Relaxed structures: Fm-3m AcH2(111) on R-3m PtCoO2(0001)

4 cells of AcH2(111) on 9 of PtCoO2(0001), with [01-1] along [1-210]; the film is strained by +1.2% and +1.2% in the plane and −0.3% along its normal. The learned potential PET-MAD placed the film on the substrate, for up to three pairs of terminations. DFT then relaxed up to 6 Å on each side of the interface, with the rest of the substrate held and the rest of the film rigid, and the same atoms of each slab alone.

The interface (16 Ac, 18 Co, 32 H, 36 O and 18 Pt atoms), relaxed in r2SCAN+rVV10:
120
Lattice="8.4461 0 0 -4.223 7.3145 0 0 0 38.4" pbc="T T F"
O 1.41 0.813 7.523
O 4.225 0.813 7.523
O 7.041 0.813 7.523
O 0.002 3.251 7.523
O 2.818 3.251 7.523
O 5.633 3.251 7.523
O -1.405 5.689 7.523
O 1.41 5.689 7.523
O 4.225 5.689 7.523
Co 0.002 1.625 8.393
Co 2.817 1.625 8.393
Co 5.633 1.625 8.393
Co -1.406 4.063 8.393
Co 1.409 4.063 8.393
Co 4.225 4.063 8.393
Co -2.814 6.501 8.393
Co 0.002 6.501 8.393
Co 2.817 6.501 8.393
O -1.406 2.436 9.39
O 1.409 2.436 9.39
O 4.225 2.436 9.39
O -2.814 4.874 9.39
O 0.002 4.874 9.39
O 2.817 4.874 9.39
O -4.221 7.312 9.39
O -1.406 7.312 9.39
O 1.409 7.312 9.39
Pt 1.407 2.437 11.36
Pt 4.223 2.437 11.36
Pt 7.038 2.437 11.36
Pt 0 4.875 11.36
Pt 2.815 4.875 11.36
Pt 5.63 4.875 11.36
Pt -1.408 7.313 11.36
Pt 1.407 7.313 11.36
Pt 4.223 7.313 11.36
O -2.801 4.867 13.349
O -0.002 0.017 13.351
O 2.831 0.011 13.371
O 5.61 0.011 13.372
O -1.408 2.438 13.362
O 1.407 2.438 13.363
O 4.221 2.418 13.372
O 0 4.875 13.362
O 2.799 4.869 13.351
Co 1.402 0.815 14.335
Co 7.039 0.814 14.332
Co -0.002 3.251 14.333
Co 2.81 3.254 14.335
Co 5.633 3.252 14.331
Co -1.408 5.685 14.331
Co 1.406 5.686 14.332
Co 4.222 5.689 14.3
Co 4.22 0.814 14.376
O 4.228 4.068 15.238
O -2.818 6.494 15.237
O 2.817 6.5 15.239
O -0.004 1.621 15.275
O -1.412 4.065 15.274
O 1.409 4.068 15.276
O 2.804 1.632 15.354
O 5.631 1.634 15.353
O -0.007 6.496 15.352
Pt 5.661 1.665 17.444
Pt -0.019 6.457 17.443
Pt 2.738 1.671 17.451
Pt 4.191 4.155 17.489
Pt -2.907 6.489 17.486
Pt 2.848 6.488 17.507
Pt -0.013 1.578 17.574
Pt -1.471 4.101 17.563
Pt 1.446 4.104 17.576
H 2.555 1.773 19.033
H 5.827 1.753 19.029
H -0.019 6.268 19.028
Ac -0.019 3.258 19.953
Ac 4.213 3.337 20.086
Ac -2.197 6.866 20.085
Ac 2.162 6.868 20.1
H 4.194 0.824 20.949
H -0.022 0.896 21.027
H -2.068 4.441 21.033
H 2.026 4.436 21.03
H 4.202 5.696 21.377
H -0.024 3.264 22.742
H 4.2 3.255 22.79
H -2.128 6.924 22.791
H 2.079 6.926 22.806
Ac -0.029 0.838 23.519
Ac 4.191 0.83 23.486
Ac -2.139 4.484 23.522
Ac 2.075 4.48 23.52
H 2.085 2.045 24.375
H 6.308 2.045 24.375
H -0.027 5.703 24.375
H 4.197 5.703 24.375
H -0.026 0.827 26.102
H 4.197 0.827 26.102
H -2.138 4.484 26.102
H 2.085 4.484 26.102
Ac 2.085 2.049 26.858
Ac 6.308 2.049 26.858
Ac -0.026 5.706 26.858
Ac 4.197 5.706 26.858
H -0.029 3.273 27.735
H 4.194 3.273 27.735
H -2.14 6.93 27.735
H 2.083 6.93 27.735
H 2.075 2.033 29.423
H 6.298 2.033 29.423
H -0.037 5.691 29.423
H 4.186 5.691 29.423
Ac -0.034 3.261 30.222
Ac 4.19 3.261 30.222
Ac -2.145 6.918 30.222
Ac 2.078 6.918 30.222
H -0.037 0.825 30.961
H 4.186 0.825 30.961
H -2.148 4.482 30.961
H 2.075 4.482 30.961

The strained slab of Fm-3m AcH2(111) alone (16 Ac and 32 H atoms), relaxed in r2SCAN+rVV10:
48
Lattice="8.4461 0 0 -4.223 7.3145 0 0 0 25.6" pbc="T T F"
H 2.092 2.056 6.894
H 6.315 2.056 6.894
H -0.02 5.713 6.894
H 4.203 5.713 6.894
Ac -0.023 3.276 7.815
Ac 4.2 3.276 7.815
Ac -2.134 6.934 7.815
Ac 2.089 6.934 7.815
H -0.028 0.841 8.527
H 4.195 0.841 8.527
H -2.14 4.498 8.527
H 2.083 4.498 8.527
H -0.022 3.274 10.251
H 4.201 3.274 10.251
H -2.134 6.931 10.252
H 2.089 6.931 10.251
Ac -0.028 0.839 11.091
Ac 4.195 0.839 11.091
Ac -2.14 4.496 11.091
Ac 2.083 4.496 11.091
H 2.096 2.05 11.953
H 6.319 2.05 11.953
H -0.015 5.707 11.953
H 4.208 5.707 11.953
H -0.015 0.831 13.679
H 4.208 0.831 13.679
H -2.127 4.489 13.679
H 2.096 4.489 13.679
Ac 2.096 2.054 14.435
Ac 6.32 2.054 14.435
Ac -0.015 5.711 14.435
Ac 4.208 5.711 14.435
H -0.017 3.278 15.312
H 4.206 3.278 15.312
H -2.129 6.935 15.312
H 2.094 6.935 15.312
H 2.086 2.038 17
H 6.309 2.038 17
H -0.026 5.695 17
H 4.198 5.695 17
Ac -0.022 3.266 17.799
Ac 4.201 3.266 17.799
Ac -2.134 6.923 17.799
Ac 2.089 6.923 17.799
H -0.026 0.83 18.538
H 4.197 0.83 18.538
H -2.137 4.487 18.538
H 2.086 4.487 18.538
